Relaxed structures from a DFT study of an O vacancy near the interface of amorphous Al2O3 on β-Ga2O3(-201)

They can include metastable forms and reference structures, such as a clean host or a free molecule. Learned potentials proposed many of the starting structures, and made any amorphous part.

A reaction's end (Al48Ga60H2O161), relaxed in r2SCAN:
271
Lattice="10.5862 0 0 0.3246 10.5813 0 0 0 25.3893" pbc="T T T"
Al 0.474 9.919 0.019
Ga 5.984 8.666 0.119
Ga 3.7 6.64 0.201
Ga 9.9 2.236 0.329
Ga 7.848 0.128 0.418
Ga 1.714 4.214 0.432
O 3.401 4.837 0.812
O 5.467 6.92 0.77
O 0.423 5.491 1.041
O 7.623 9.057 1.023
O 1.006 2.652 1.075
O 8.404 6.103 1.141
O 4.782 9.931 1.105
O 9.613 0.455 1.165
O 3.9 1.892 1.233
O 6.23 3.998 1.151
O 6.669 1.409 1.267
O 2.64 7.673 1.278
O 10.508 8.473 1.291
O 1.866 10.409 1.305
O 8.836 3.345 1.409
Ga 6.481 5.862 2.003
Ga 4.365 3.742 2.076
Ga 2.097 1.58 2.217
Ga 1.067 7.158 2.215
Ga 8.712 8.009 2.175
Ga 3.236 9.254 2.166
Ga 5.088 0.768 2.417
Ga 9.411 4.904 2.443
Ga 7.293 2.865 2.481
Ga 10.864 10.096 2.616
O 4.967 5.286 3.12
O 7.139 7.341 3.131
O 2.792 3.182 3.163
O 9.948 6.665 3.196
O 3.327 0.362 3.285
O 5.524 2.512 3.321
O 7.699 4.613 3.343
O 2.103 6.002 3.415
O 4.322 8.167 3.428
O 1.506 8.804 3.391
O 9.273 9.448 3.418
O 0.653 1.055 3.484
O 6.471 10.235 3.517
O 8.34 1.731 3.62
O 10.552 3.899 3.557
Ga 3.813 6.471 3.953
Ga 6.024 8.512 4.026
Ga 1.69 4.33 4.067
Ga 7.807 0.065 4.18
Ga 10.031 2.239 4.151
Ga 3.165 0.516 5.137
Ga 9.856 6.77 5.056
Ga 5.383 2.671 5.175
Ga 7.594 4.737 5.19
Ga 1.408 8.919 5.231
O 4.869 0.982 5.666
O 7.094 3.058 5.73
O 9.308 5.14 5.711
O 0.908 7.233 5.723
O 8.672 7.967 5.701
O 3.088 9.411 5.726
O 4.238 3.85 5.946
O 1.515 4.468 5.931
O 6.441 5.944 5.913
O 3.708 6.601 5.862
O 5.931 8.731 5.936
O 7.649 0.171 6.045
O 2.049 1.698 5.973
O 9.873 2.351 5.998
O 10.801 10.129 5.952
Ga 4.88 5.397 6.95
Ga 7.179 7.436 6.857
Ga 4.129 8.341 6.935
Ga 9.278 9.442 6.884
Ga 6.171 10.57 6.949
Ga 0.482 1.106 6.999
Ga 8.114 2.002 7.019
Ga 2.685 3.243 6.971
Ga 10.304 4.115 7.003
Ga 1.927 6.215 6.971
H 7.95 8.728 7.687
O 6.498 1.524 7.946
O 4.648 9.934 7.924
O 9.296 0.743 7.996
O 0.921 2.886 7.998
O 8.744 3.538 8.024
O 3.125 5.022 7.989
O 0.377 5.632 8.012
O 5.324 7.147 7.963
O 2.566 7.765 7.962
O 1.523 0.054 8.223
O 3.712 2.202 8.219
O 5.9 4.345 8.218
O 8.137 6.359 8.175
O 10.337 8.467 8.18
H 6.904 9.844 8.524
Ga 3.206 0.528 8.783
Ga 5.38 2.687 8.813
Ga 7.595 4.735 8.812
Ga 9.801 6.825 8.802
Ga 1.415 8.938 8.782
Ga 9.165 0.922 9.848
Ga 5.173 7.296 9.825
Ga 0.773 3.062 9.856
Ga 2.972 5.178 9.857
Ga 7.262 9.471 9.975
O 0.275 1.378 10.403
O 2.473 3.498 10.409
O 4.661 5.632 10.427
O 6.869 7.723 10.408
O 9.016 9.813 10.409
O 3.083 0.671 10.638
O 8.008 2.127 10.637
O 10.198 4.263 10.625
O 4.002 8.479 10.617
O 1.247 9.108 10.635
O 5.268 2.823 10.671
O 7.459 4.911 10.674
O 1.812 6.366 10.655
O 9.658 7.006 10.661
O 5.795 0.077 10.775
Ga 1.324 0.312 11.623
Ga 6.45 1.597 11.719
Ga 3.502 2.452 11.686
Ga 8.653 3.675 11.653
Ga 5.673 4.57 11.703
Ga 0.244 5.789 11.687
Ga 7.877 6.659 11.703
Ga 2.448 7.895 11.656
Ga 10.068 8.756 11.661
Ga 4.588 10.025 11.689
O 1.946 1.842 12.639
O 10.689 10.307 12.628
O 6.904 3.323 12.748
O 4.103 4.009 12.668
O 6.31 6.096 12.701
O 8.507 8.203 12.663
O 2.856 9.641 12.678
O 4.672 1.245 12.769
O 9.689 2.609 12.841
O 9.1 5.439 12.771
O 0.669 7.559 12.783
O 7.506 0.48 12.87
O 1.277 4.71 12.858
O 5.658 8.934 12.861
O 3.443 6.881 12.954
Ga 9.209 0.924 13.358
Ga 0.795 3.035 13.401
Ga 7.348 9.379 13.426
Ga 2.941 5.189 13.467
Ga 5.145 7.289 13.476
Al 2.772 9.759 14.449
Al 6.865 3.407 14.549
Al 4.64 1.243 14.558
Al 9.119 5.518 14.594
Al 0.546 7.664 14.599
O 6.276 1.787 15.018
O 4.428 10.177 14.958
O 8.526 3.899 15.078
O 10.755 5.996 15.115
O 1.276 0.275 15.151
O 9.076 1.008 15.196
O 0.718 2.948 15.229
O 5.645 4.559 15.217
O 2.147 8.259 15.162
O 2.859 5.078 15.275
O 7.995 6.701 15.315
O 5.313 7.391 15.323
O 7.25 9.51 15.267
O 3.497 2.341 15.38
O 9.971 8.778 15.397
Al 6.419 6.096 15.935
Al 1.832 1.743 16.026
Al 7.293 0.695 16.121
Al 4.044 3.927 16.107
Al 9.622 2.754 16.215
Al 5.546 9.071 16.171
Al 10.487 10.376 16.177
Al 1.339 5.174 16.448
Al 8.447 8.31 16.425
Al 2.327 8.325 16.969
O 5.628 0.144 17.066
O 0.099 1.399 17.132
O 7.962 2.277 17.067
O 10.459 4.196 17.19
O 8.71 10.219 17.24
O 1.489 6.798 17.344
O 6.736 8.087 17.338
O 3.935 9.061 17.267
O 2.633 4.191 17.439
O 6.924 5.256 17.397
O 1.025 9.475 17.453
O 2.591 1.051 17.556
O 5.083 3.525 17.668
O 9.3 7.201 17.702
Al 4.077 0.153 17.923
Al 6.962 3.412 18.096
Al 1.064 0.44 18.292
Al 8.208 5.944 18.362
Al 3.8 4.117 18.728
Al 0.316 7.422 18.687
Al 7.787 0.538 18.824
Al 10.206 4.103 18.923
O 8.453 4.257 18.995
Al 6.621 8.27 19.113
O 6.617 1.912 19.168
O 10.696 5.746 19.555
O 2.101 7.905 19.622
O 4.36 0.442 19.671
O 4.172 5.559 19.664
O 7.478 6.806 19.72
O 4.919 8.336 19.713
O 7.539 9.631 19.709
O 9.142 0.684 19.888
O 0.458 2.869 19.857
O 10.296 8.583 19.921
O 1.166 0.169 19.958
O 3.483 2.936 20.003
Al 3.604 7.173 20.116
Al 5.209 2.06 20.28
Al 1.935 3.06 20.818
Al 1.23 9.098 20.848
Al 4.411 9.708 20.797
Al 10.526 1.267 20.903
Al 9.053 9.598 20.865
O 5.814 3.712 20.968
Al 5.031 5.291 21.337
Al 0.327 5.816 21.302
Al 7.988 6.486 21.39
O 1.665 4.652 21.667
O 9.243 5.229 21.836
O 4.089 6.854 21.802
O 2.914 9.419 21.769
O 8.648 8.022 21.921
O 10.601 10.23 21.919
O 5.397 1.466 21.976
O 1.574 1.814 21.952
O 0.911 7.317 21.995
O 6.411 6.228 22.074
O 5.543 9.308 22.085
O 9.497 2.197 22.233
O 8.145 10.54 22.316
Al 6.162 0.059 22.745
Al 5.613 3.126 22.762
O 4.297 4.401 22.768
Al 5.489 7.632 22.823
Al 8.895 3.723 22.889
Al 9.263 0.633 23.211
Al 2.655 4.749 23.163
O 7.201 3.69 23.487
Al 3.115 9.396 23.556
Al 1.749 1.703 23.672
Al 0.991 7.358 23.728
Al 8.634 8.276 23.67
O 6.926 7.949 23.986
O 3.066 0.517 24.1
O 2.073 3.391 24.142
O 2.207 6.121 24.209
O 9.877 7.025 24.228
O 4.277 8.143 24.188
O 1.538 8.937 24.258
O 0.248 1.013 24.35
O 5.283 2.404 24.408
O 9.761 4.121 24.401
O 9.423 9.711 24.396
O 6.206 10.482 24.5
O 8.267 1.652 24.672
Al 4.502 0.956 25.142
Al 6.835 2.864 25.141
Al 9.599 5.639 25.278

A reaction's end (Al48Ga60H2O161), relaxed in r2SCAN:
271
Lattice="10.5862 0 0 0.3246 10.5813 0 0 0 25.3893" pbc="T T T"
Al 0.467 9.916 0.013
Ga 5.981 8.666 0.114
Ga 3.697 6.639 0.192
Ga 9.89 2.232 0.325
Ga 7.835 0.127 0.398
Ga 1.701 4.223 0.418
O 3.394 4.838 0.781
O 5.462 6.927 0.763
O 0.411 5.498 1.045
O 7.613 9.062 1.025
O 0.994 2.658 1.053
O 6.229 4.004 1.113
O 8.4 6.114 1.135
O 4.774 9.936 1.07
O 9.594 0.453 1.162
O 6.663 1.415 1.233
O 3.888 1.896 1.196
O 2.619 7.673 1.244
O 10.495 8.478 1.288
O 1.85 10.412 1.272
O 8.835 3.359 1.386
Ga 4.354 3.746 2.042
Ga 6.476 5.858 1.987
Ga 3.218 9.256 2.125
Ga 2.086 1.587 2.184
Ga 1.057 7.16 2.213
Ga 8.707 7.999 2.161
Ga 5.074 0.778 2.383
Ga 7.291 2.869 2.443
Ga 9.407 4.919 2.451
Ga 10.85 10.094 2.611
O 2.778 3.19 3.133
O 4.956 5.285 3.09
O 7.142 7.335 3.139
O 3.311 0.366 3.236
O 9.912 6.693 3.23
O 5.514 2.524 3.272
O 7.685 4.603 3.316
O 2.087 6.015 3.41
O 4.295 8.174 3.395
O 1.518 8.811 3.359
O 0.649 1.06 3.457
O 9.276 9.416 3.46
O 6.452 10.251 3.498
O 8.331 1.739 3.598
O 10.534 3.911 3.564
Ga 3.807 6.47 3.936
Ga 5.998 8.518 3.974
Ga 7.797 0.073 4.143
Ga 10.028 2.239 4.138
Ga 1.681 4.338 4.061
Ga 3.117 0.555 5.071
Ga 5.344 2.714 5.109
Ga 9.759 6.873 5.098
Ga 7.581 4.7 5.155
Ga 1.449 8.923 5.191
O 4.824 1.024 5.601
O 7.054 3.035 5.731
O 9.244 5.214 5.733
O 0.839 7.297 5.746
O 3.107 9.451 5.726
O 6.36 5.877 5.84
O 2.038 1.752 5.929
O 4.183 3.862 5.898
O 1.478 4.5 5.931
O 3.667 6.623 5.853
O 5.93 8.727 5.914
O 10.884 10.203 5.89
O 7.658 0.154 6.032
O 9.853 2.379 5.989
O 8.614 8.053 6.002
Ga 5.801 0.005 6.792
Ga 7.03 7.323 6.797
Ga 9.407 9.596 6.837
Ga 4.817 5.361 6.926
Ga 1.891 6.236 6.95
Ga 4.105 8.347 6.926
Ga 0.527 1.166 6.976
Ga 8.101 2.017 7.006
Ga 2.671 3.261 6.964
Ga 10.285 4.149 6.979
O 5.315 7.127 7.933
O 4.765 9.9 7.947
O 9.312 0.741 7.968
O 6.522 1.389 7.969
O 0.915 2.905 7.989
O 8.725 3.556 8.019
O 3.104 5.025 7.98
O 0.339 5.671 8.01
O 2.543 7.782 7.961
O 1.555 0.07 8.204
O 3.727 2.185 8.184
O 5.887 4.307 8.189
O 8.05 6.452 8.194
O 10.251 8.559 8.207
H 7.407 9.149 8.509
H 7.358 9.888 8.621
Ga 3.258 0.498 8.756
Ga 5.408 2.63 8.782
Ga 7.569 4.763 8.786
Ga 9.759 6.868 8.779
Ga 1.389 8.966 8.761
Ga 9.187 0.913 9.822
Ga 0.787 3.057 9.845
Ga 2.986 5.174 9.846
Ga 5.188 7.291 9.795
O 0.294 1.367 10.402
O 2.486 3.492 10.403
O 4.681 5.625 10.423
O 6.897 7.622 10.389
O 9.133 9.796 10.406
O 3.125 0.664 10.627
O 8.021 2.083 10.64
O 10.212 4.242 10.65
O 4.052 8.474 10.627
O 1.297 9.1 10.638
O 5.28 2.783 10.656
O 7.47 4.867 10.673
O 1.839 6.357 10.687
O 9.673 7.001 10.665
O 6.204 10.578 10.725
Ga 7.455 9.281 10.85
Ga 1.352 0.314 11.623
Ga 8.669 3.621 11.629
Ga 2.51 7.883 11.639
Ga 6.452 1.59 11.703
Ga 3.514 2.445 11.661
Ga 5.676 4.55 11.697
Ga 0.264 5.773 11.682
Ga 7.896 6.544 11.693
Ga 10.192 8.739 11.654
Ga 4.602 10.035 11.674
O 8.369 8.339 12.454
O 1.976 1.832 12.643
O 6.92 3.295 12.745
O 4.118 3.985 12.669
O 6.327 6.064 12.724
O 2.884 9.629 12.68
O 10.731 10.295 12.656
O 7.521 0.425 12.842
O 4.708 1.206 12.751
O 9.698 2.591 12.85
O 9.116 5.469 12.791
O 0.641 7.553 12.816
O 5.711 8.924 12.839
O 1.286 4.704 12.873
O 3.46 6.876 12.969
Ga 9.226 0.903 13.359
Ga 0.811 3.022 13.397
Ga 2.958 5.175 13.466
Ga 5.167 7.277 13.476
Ga 7.338 9.388 13.578
Al 4.651 1.229 14.55
Al 6.881 3.394 14.546
Al 2.784 9.748 14.451
Al 9.135 5.517 14.611
Al 0.557 7.657 14.629
O 6.291 1.765 15.006
O 4.45 10.157 14.951
O 8.54 3.898 15.073
O 10.768 5.989 15.135
O 1.291 0.27 15.153
O 9.07 0.989 15.195
O 0.728 2.941 15.228
O 5.662 4.545 15.217
O 2.155 8.256 15.178
O 2.877 5.072 15.277
O 8.006 6.716 15.307
O 5.335 7.395 15.326
O 3.513 2.328 15.376
O 9.96 8.774 15.403
O 7.258 9.507 15.354
Al 6.434 6.085 15.928
Al 1.841 1.74 16.025
Al 4.057 3.918 16.107
Al 7.295 0.721 16.166
Al 9.633 2.76 16.215
Al 5.535 9.062 16.216
Al 10.496 10.378 16.177
Al 1.353 5.166 16.453
Al 8.456 8.313 16.479
O 7.961 2.298 17.048
Al 2.325 8.326 16.989
O 5.618 0.154 17.078
O 0.095 1.398 17.127
O 10.466 4.191 17.192
O 1.492 6.793 17.347
O 3.933 9.066 17.277
O 8.713 10.228 17.269
O 2.641 4.178 17.436
O 6.941 5.256 17.393
O 6.736 8.086 17.368
O 1.023 9.481 17.45
O 2.586 1.056 17.56
O 5.093 3.523 17.669
O 9.305 7.194 17.715
Al 4.07 0.163 17.934
Al 6.97 3.411 18.101
Al 1.055 0.447 18.297
Al 8.214 5.936 18.377
Al 3.806 4.113 18.728
Al 0.327 7.407 18.703
Al 7.79 0.517 18.859
Al 10.213 4.091 18.924
O 8.459 4.246 18.997
Al 6.618 8.258 19.141
O 6.628 1.901 19.161
O 10.7 5.734 19.555
O 2.099 7.898 19.609
O 4.361 0.441 19.675
O 4.172 5.561 19.653
O 7.479 6.793 19.732
O 4.912 8.335 19.713
O 7.541 9.616 19.73
O 0.47 2.854 19.845
O 9.156 0.674 19.894
O 10.298 8.574 19.922
O 1.173 0.156 19.958
O 3.487 2.929 19.995
Al 3.6 7.17 20.117
Al 5.214 2.058 20.271
Al 1.94 3.052 20.814
Al 4.41 9.707 20.8
Al 10.538 1.257 20.911
O 5.818 3.712 20.944
Al 1.23 9.089 20.852
Al 9.063 9.585 20.882
Al 5.032 5.289 21.33
Al 0.329 5.805 21.304
Al 7.99 6.478 21.404
O 1.668 4.643 21.656
O 9.245 5.221 21.828
O 4.089 6.847 21.796
O 2.914 9.406 21.762
O 1.576 1.804 21.945
O 8.651 8.015 21.927
O 10.607 10.219 21.921
O 5.408 1.462 21.959
O 0.911 7.313 21.985
O 6.407 6.223 22.075
O 5.551 9.302 22.074
O 9.505 2.193 22.223
O 8.152 10.541 22.303
Al 6.17 0.056 22.733
Al 5.616 3.122 22.745
O 4.295 4.389 22.746
Al 5.486 7.629 22.823
Al 8.9 3.716 22.883
Al 9.263 0.633 23.212
Al 2.656 4.739 23.157
O 7.202 3.687 23.463
Al 3.106 9.389 23.553
Al 1.746 1.698 23.669
Al 0.985 7.351 23.721
Al 8.632 8.266 23.679
O 6.923 7.945 23.983
O 3.066 0.511 24.079
O 2.072 3.384 24.13
O 2.195 6.111 24.19
O 9.874 7.019 24.223
O 4.272 8.141 24.172
O 1.526 8.934 24.243
O 0.243 1.006 24.341
O 5.283 2.399 24.382
O 9.766 4.126 24.385
O 9.415 9.709 24.391
O 6.216 10.482 24.483
O 8.27 1.653 24.65
Al 4.502 0.953 25.118
Al 6.831 2.865 25.12
Al 9.593 5.632 25.276

A reaction's end (Al48Ga60H2O161), relaxed in r2SCAN:
271
Lattice="10.5862 0 0 0.3246 10.5813 0 0 0 25.3893" pbc="T T T"
Al 0.473 9.918 0.019
Ga 5.984 8.665 0.119
Ga 3.7 6.639 0.201
Ga 9.9 2.235 0.329
Ga 7.848 0.127 0.418
Ga 1.714 4.213 0.432
O 3.401 4.836 0.811
O 5.467 6.919 0.769
O 0.423 5.49 1.04
O 7.623 9.057 1.022
O 1.006 2.651 1.075
O 8.404 6.103 1.14
O 4.782 9.93 1.104
O 9.613 0.454 1.165
O 3.9 1.891 1.232
O 6.23 3.997 1.151
O 6.669 1.408 1.266
O 2.64 7.672 1.278
O 10.508 8.472 1.29
O 1.866 10.408 1.304
O 8.836 3.345 1.408
Ga 6.481 5.862 2.002
Ga 4.365 3.741 2.075
Ga 2.097 1.579 2.216
Ga 1.067 7.157 2.214
Ga 8.712 8.008 2.175
Ga 3.236 9.253 2.165
Ga 5.088 0.768 2.416
Ga 9.411 4.903 2.442
Ga 7.293 2.864 2.481
Ga 10.865 10.095 2.616
O 4.967 5.285 3.12
O 7.139 7.34 3.13
O 2.792 3.181 3.162
O 9.948 6.664 3.195
O 3.327 0.361 3.284
O 5.524 2.511 3.321
O 7.699 4.612 3.342
O 2.103 6.001 3.415
O 4.322 8.166 3.427
O 1.506 8.803 3.39
O 9.273 9.447 3.418
O 0.653 1.054 3.484
O 6.471 10.235 3.516
O 8.34 1.73 3.619
O 10.552 3.898 3.557
Ga 3.813 6.471 3.952
Ga 6.024 8.511 4.025
Ga 10.031 2.238 4.15
Ga 1.69 4.329 4.066
Ga 7.807 0.065 4.179
Ga 3.165 0.516 5.136
Ga 9.856 6.769 5.055
Ga 5.383 2.67 5.175
Ga 7.594 4.736 5.189
Ga 1.408 8.918 5.23
O 4.868 0.981 5.666
O 7.094 3.057 5.73
O 9.308 5.139 5.71
O 0.908 7.232 5.722
O 8.672 7.966 5.7
O 3.088 9.41 5.726
O 4.238 3.849 5.946
O 1.515 4.467 5.93
O 6.441 5.943 5.913
O 3.708 6.601 5.861
O 5.931 8.731 5.935
O 7.649 0.17 6.044
O 2.049 1.698 5.973
O 9.873 2.35 5.997
O 10.801 10.128 5.952
Ga 4.88 5.396 6.949
Ga 7.179 7.435 6.856
Ga 4.129 8.34 6.934
Ga 9.278 9.441 6.882
Ga 6.171 10.569 6.948
Ga 0.482 1.105 6.998
Ga 8.114 2.001 7.018
Ga 2.685 3.243 6.97
Ga 10.304 4.114 7.002
Ga 1.927 6.214 6.97
H 7.948 8.727 7.684
O 6.498 1.524 7.945
O 4.649 9.932 7.925
O 9.296 0.742 7.996
O 0.921 2.885 7.998
O 8.744 3.537 8.024
O 3.125 5.021 7.989
O 0.377 5.631 8.012
O 5.324 7.146 7.963
O 2.566 7.764 7.961
O 1.523 0.053 8.223
O 3.711 2.201 8.218
O 5.9 4.344 8.218
O 8.137 6.359 8.175
O 10.336 8.466 8.18
H 6.908 9.844 8.523
Ga 3.206 0.527 8.782
Ga 5.38 2.686 8.812
Ga 7.594 4.734 8.812
Ga 9.8 6.824 8.801
Ga 1.414 8.938 8.781
Ga 9.165 0.921 9.847
Ga 5.174 7.295 9.825
Ga 0.773 3.062 9.855
Ga 2.972 5.177 9.857
Ga 7.262 9.47 9.974
O 0.274 1.377 10.403
O 2.473 3.497 10.408
O 4.661 5.631 10.427
O 6.869 7.723 10.407
O 9.016 9.813 10.409
O 3.083 0.67 10.638
O 8.008 2.126 10.637
O 10.198 4.262 10.624
O 4.002 8.478 10.616
O 1.247 9.107 10.635
O 5.268 2.822 10.67
O 7.459 4.911 10.673
O 1.812 6.365 10.654
O 9.658 7.005 10.66
O 5.795 0.076 10.774
Ga 1.324 0.312 11.623
Ga 6.45 1.596 11.718
Ga 3.502 2.451 11.685
Ga 8.653 3.674 11.653
Ga 5.673 4.569 11.702
Ga 0.244 5.789 11.687
Ga 7.877 6.658 11.703
Ga 2.448 7.894 11.656
Ga 10.068 8.755 11.661
Ga 4.588 10.024 11.688
O 1.946 1.841 12.639
O 10.689 10.306 12.628
O 6.904 3.322 12.747
O 4.103 4.008 12.667
O 6.31 6.095 12.7
O 8.507 8.202 12.663
O 2.856 9.64 12.677
O 4.672 1.244 12.769
O 9.689 2.608 12.84
O 9.1 5.438 12.77
O 0.669 7.558 12.783
O 7.505 0.479 12.87
O 1.277 4.709 12.857
O 5.658 8.933 12.86
O 3.443 6.88 12.953
Ga 9.209 0.923 13.358
Ga 0.795 3.034 13.401
Ga 7.348 9.378 13.425
Ga 2.941 5.188 13.467
Ga 5.145 7.288 13.475
Al 2.772 9.758 14.448
Al 6.865 3.406 14.549
Al 4.64 1.242 14.557
Al 9.119 5.517 14.593
Al 0.546 7.663 14.598
O 6.276 1.786 15.018
O 4.428 10.176 14.957
O 8.526 3.898 15.077
O 10.755 5.995 15.115
O 1.276 0.275 15.15
O 9.076 1.007 15.195
O 0.719 2.947 15.229
O 5.645 4.559 15.216
O 2.147 8.258 15.162
O 2.859 5.077 15.275
O 7.995 6.7 15.315
O 5.313 7.39 15.322
O 7.25 9.51 15.266
O 3.497 2.34 15.379
O 9.971 8.777 15.397
Al 6.419 6.096 15.935
Al 1.832 1.742 16.026
Al 7.292 0.694 16.121
Al 4.044 3.926 16.107
Al 9.622 2.754 16.214
Al 5.546 9.071 16.17
Al 10.487 10.375 16.176
Al 1.339 5.173 16.447
Al 8.447 8.309 16.425
Al 2.327 8.325 16.969
O 5.628 0.144 17.065
O 0.099 1.398 17.132
O 7.962 2.277 17.066
O 10.459 4.196 17.19
O 8.71 10.219 17.239
O 1.489 6.797 17.343
O 6.735 8.086 17.338
O 3.935 9.06 17.267
O 2.633 4.19 17.439
O 6.924 5.255 17.396
O 1.025 9.474 17.452
O 2.591 1.05 17.555
O 5.083 3.524 17.667
O 9.3 7.2 17.701
Al 4.077 0.152 17.922
Al 6.962 3.411 18.095
Al 1.064 0.44 18.291
Al 8.208 5.944 18.362
Al 3.8 4.116 18.727
Al 0.316 7.421 18.687
Al 7.786 0.537 18.823
Al 10.206 4.102 18.922
O 8.453 4.256 18.994
Al 6.621 8.269 19.113
O 6.617 1.911 19.167
O 10.696 5.745 19.555
O 2.101 7.904 19.621
O 4.36 0.441 19.671
O 4.172 5.559 19.663
O 7.478 6.805 19.72
O 4.919 8.335 19.713
O 7.539 9.63 19.708
O 9.142 0.683 19.887
O 0.459 2.868 19.857
O 10.296 8.582 19.92
O 1.166 0.168 19.958
O 3.483 2.935 20.002
Al 3.604 7.172 20.116
Al 5.209 2.059 20.279
Al 1.935 3.06 20.817
Al 1.23 9.097 20.847
Al 4.411 9.707 20.796
Al 10.526 1.266 20.902
Al 9.053 9.597 20.864
O 5.814 3.711 20.967
Al 5.031 5.291 21.337
Al 0.327 5.815 21.302
Al 7.988 6.486 21.39
O 1.665 4.651 21.666
O 9.243 5.228 21.835
O 4.089 6.853 21.801
O 2.914 9.418 21.768
O 8.648 8.021 21.92
O 10.601 10.229 21.918
O 5.397 1.465 21.976
O 1.574 1.813 21.951
O 0.911 7.317 21.994
O 6.411 6.227 22.073
O 5.544 9.307 22.084
O 9.497 2.197 22.232
O 8.145 10.54 22.315
Al 6.162 0.058 22.745
Al 5.613 3.125 22.761
O 4.297 4.4 22.767
Al 5.489 7.631 22.823
Al 8.895 3.723 22.888
Al 9.263 0.632 23.211
Al 2.655 4.748 23.163
O 7.2 3.689 23.486
Al 3.115 9.395 23.555
Al 1.749 1.702 23.672
Al 0.991 7.357 23.727
Al 8.634 8.275 23.67
O 6.926 7.949 23.986
O 3.066 0.516 24.099
O 2.073 3.39 24.141
O 2.207 6.12 24.208
O 9.878 7.024 24.227
O 4.277 8.142 24.187
O 0.248 1.012 24.35
O 1.538 8.937 24.257
O 5.283 2.403 24.407
O 9.761 4.12 24.401
O 9.423 9.711 24.395
O 6.206 10.482 24.5
O 8.267 1.651 24.672
Al 4.502 0.955 25.141
Al 6.835 2.863 25.14
Al 9.6 5.638 25.277
